Relaxed crystal structures

Sr2Rh3Ge5 (Ibam), relaxed in r2SCAN:
{"group": "Ibam", "cell": {"a": 10.177, "b": 12.489, "c": 5.952}, "sites": [["Sr", "8j", 0.2314, 0.3652, 0], ["Rh", "4a", 0, 0, 0.25], ["Rh", "8j", 0.0999, 0.6396, 0], ["Ge", "4b", 0.5, 0, 0.25], ["Ge", "8g", 0, 0.2186, 0.25], ["Ge", "8j", 0.1608, 0.0987, 0]]}

Sc3Ru4Al (Pmmm), relaxed in r2SCAN:
{"group": "Pmmm", "cell": {"a": 3.177, "b": 4.399, "c": 8.882}, "sites": [["Sc", "1a", 0, 0, 0], ["Sc", "2r", 0, 0.5, 0.2589], ["Ru", "1f", 0.5, 0.5, 0], ["Ru", "1h", 0.5, 0.5, 0.5], ["Ru", "2s", 0.5, 0, 0.2634], ["Al", "1c", 0, 0, 0.5]]}

Sc3Ru4Al (Im-3m), relaxed in r2SCAN:
{"group": "Im-3m", "cell": {"a": 6.279}, "sites": [["Al", "2a", 0, 0, 0], ["Sc", "6b", 0, 0.5, 0.5], ["Ru", "8c", 0.25, 0.25, 0.25]]}

VMnP2 (Pmc21), relaxed in r2SCAN:
{"group": "Pmc2_1", "cell": {"a": 3.329, "b": 5.979, "c": 5.584}, "sites": [["V", "2a", 0, 0.0342, 0], ["Mn", "2b", 0.5, 0.4629, 0.0074], ["P", "2a", 0, 0.3332, 0.2873], ["P", "2b", 0.5, 0.174, 0.7216]]}

VMnP2 (Pmc21), no spin, relaxed in r2SCAN:
{"group": "Pmc2_1", "cell": {"a": 3.07, "b": 6.026, "c": 5.292}, "sites": [["V", "2a", 0, 0.0484, 0], ["Mn", "2b", 0.5, 0.4392, 0.0127], ["P", "2a", 0, 0.3279, 0.316], ["P", "2b", 0.5, 0.1994, 0.6876]]}

ZnSnBi2 (I-42d), relaxed in r2SCAN:
{"group": "I-42d", "cell": {"a": 6.508, "c": 13.122}, "sites": [["Zn", "4a", 0, 0, 0], ["Sn", "4b", 0, 0, 0.5], ["Bi", "8d", 0.2225, 0.25, 0.125]]}
